Relaxed crystal structures

Cs2Li3Br5 (C2/m), relaxed in r2SCAN+rVV10:
{"group": "C2/m", "cell": {"a": 15.661, "b": 4.296, "c": 9.979, "beta": 115.27}, "sites": [["Cs", "4i", 0.1876, 0, 0.7263], ["Li", "2a", 0, 0, 0], ["Li", "4i", 0.4515, 0, 0.7063], ["Br", "2d", 0, 0.5, 0.5], ["Br", "4i", 0.1339, 0, 0.3029], ["Br", "4i", 0.4016, 0, 0.0608]]}

LiBr (P63mc), relaxed in r2SCAN+rVV10:
{"group": "P6_3mc", "cell": {"a": 4.125, "c": 6.646}, "sites": [["Li", "2b", "1/3", "2/3", 0], ["Br", "2b", "1/3", "2/3", 0.3791]]}

Li3Br2Cl (Cmc21), relaxed in r2SCAN+rVV10:
{"group": "Cmc2_1", "cell": {"a": 12.142, "b": 6.987, "c": 6.486}, "sites": [["Li", "4a", 0, 0.3494, 0.008], ["Li", "8b", 0.3411, 0.3261, 0.9833], ["Cl", "4a", 0, 0.3377, 0.3719], ["Br", "8b", 0.3358, 0.3295, 0.3716]]}

LiAgBr2 (Pmc21), relaxed in r2SCAN+rVV10:
{"group": "Pmc2_1", "cell": {"a": 4.217, "b": 7.351, "c": 6.922}, "sites": [["Li", "2a", 0, 0.3288, 0.011], ["Ag", "2b", 0.5, 0.8203, 1.0207], ["Br", "2a", 0, 0.3574, 0.3711], ["Br", "2b", 0.5, 0.8288, 0.408]]}

Li2CuBr2Cl (Cmc21), relaxed in r2SCAN+rVV10:
{"group": "Cmc2_1", "cell": {"a": 3.996, "b": 20.506, "c": 6.5}, "sites": [["Li", "4a", 0, 0.1074, 0.993], ["Li", "4a", 0, 0.4492, 0.0235], ["Cu", "4a", 0, 0.779, -0.0009], ["Br", "4a", 0, 0.108, 0.3809], ["Cl", "4a", 0, 0.4444, 0.385], ["Br", "4a", 0, 0.7762, 0.3736]]}

Li2MgTeBr2 (Cmc21), relaxed in r2SCAN+rVV10:
{"group": "Cmc2_1", "cell": {"a": 4.371, "b": 21.943, "c": 6.99}, "sites": [["Li", "4a", 0, 0.0982, 0.005], ["Li", "4a", 0, 0.4417, 0.0207], ["Mg", "4a", 0, 0.7782, 0.9744], ["Br", "4a", 0, 0.1053, 0.378], ["Br", "4a", 0, 0.4519, 0.3853], ["Te", "4a", 0, 0.7868, 0.3652]]}

MgTe (P63/mmc), relaxed in r2SCAN+rVV10:
{"group": "P6_3/mmc", "cell": {"a": 4.85, "c": 6.171}, "sites": [["Mg", "2c", "1/3", "2/3", 0.25], ["Te", "2d", "1/3", "2/3", 0.75]]}

Li2CuBr2Cl (P3m1), relaxed in r2SCAN+rVV10:
{"group": "P3m1", "cell": {"a": 3.983, "c": 19.377}, "sites": [["Cu", "1b", "1/3", "2/3", 0], ["Br", "1b", "1/3", "2/3", 0.1259], ["Cu", "1c", "2/3", "1/3", 0.1681], ["Br", "1c", "2/3", "1/3", 0.2941], ["Li", "1b", "1/3", "2/3", 0.3399], ["Cl", "1b", "1/3", "2/3", 0.4606], ["Li", "1c", "2/3", "1/3", 0.4955], ["Cl", "1c", "2/3", "1/3", 0.6166], ["Li", "1b", "1/3", "2/3", 0.6512], ["Br", "1b", "1/3", "2/3", 0.7818], ["Li", "1c", "2/3", "1/3", 0.8279], ["Br", "1c", "2/3", "1/3", 0.9582]]}

Li2CuBr2Cl (P-3m1), relaxed in r2SCAN+rVV10:
{"group": "P-3m1", "cell": {"a": 4.078, "c": 18.17}, "sites": [["Cu", "2d", "1/3", "2/3", 0.0402], ["Br", "2d", "1/3", "2/3", 0.9061], ["Br", "2d", "1/3", "2/3", 0.2672], ["Li", "2d", "1/3", "2/3", 0.7066], ["Li", "2d", "1/3", "2/3", 0.4197], ["Cl", "2d", "1/3", "2/3", 0.5723]]}

Li3CuBr3Cl (P3m1), relaxed in r2SCAN+rVV10:
{"group": "P3m1", "cell": {"a": 4.016, "c": 13.011}, "sites": [["Cu", "1b", "1/3", "2/3", 0], ["Br", "1b", "1/3", "2/3", 0.1882], ["Li", "1c", "2/3", "1/3", 0.2545], ["Cl", "1c", "2/3", "1/3", 0.4343], ["Li", "1b", "1/3", "2/3", 0.4843], ["Br", "1b", "1/3", "2/3", 0.6787], ["Li", "1c", "2/3", "1/3", 0.7455], ["Br", "1c", "2/3", "1/3", 0.9397]]}

Li3CuBr3Cl (P3m1), relaxed in r2SCAN:
{"group": "P3m1", "cell": {"a": 4.044, "c": 13.101}, "sites": [["Cu", "1b", "1/3", "2/3", 0], ["Br", "1b", "1/3", "2/3", 0.188], ["Li", "1c", "2/3", "1/3", 0.2541], ["Cl", "1c", "2/3", "1/3", 0.4338], ["Li", "1b", "1/3", "2/3", 0.4842], ["Br", "1b", "1/3", "2/3", 0.6788], ["Li", "1c", "2/3", "1/3", 0.7457], ["Br", "1c", "2/3", "1/3", 0.9404]]}
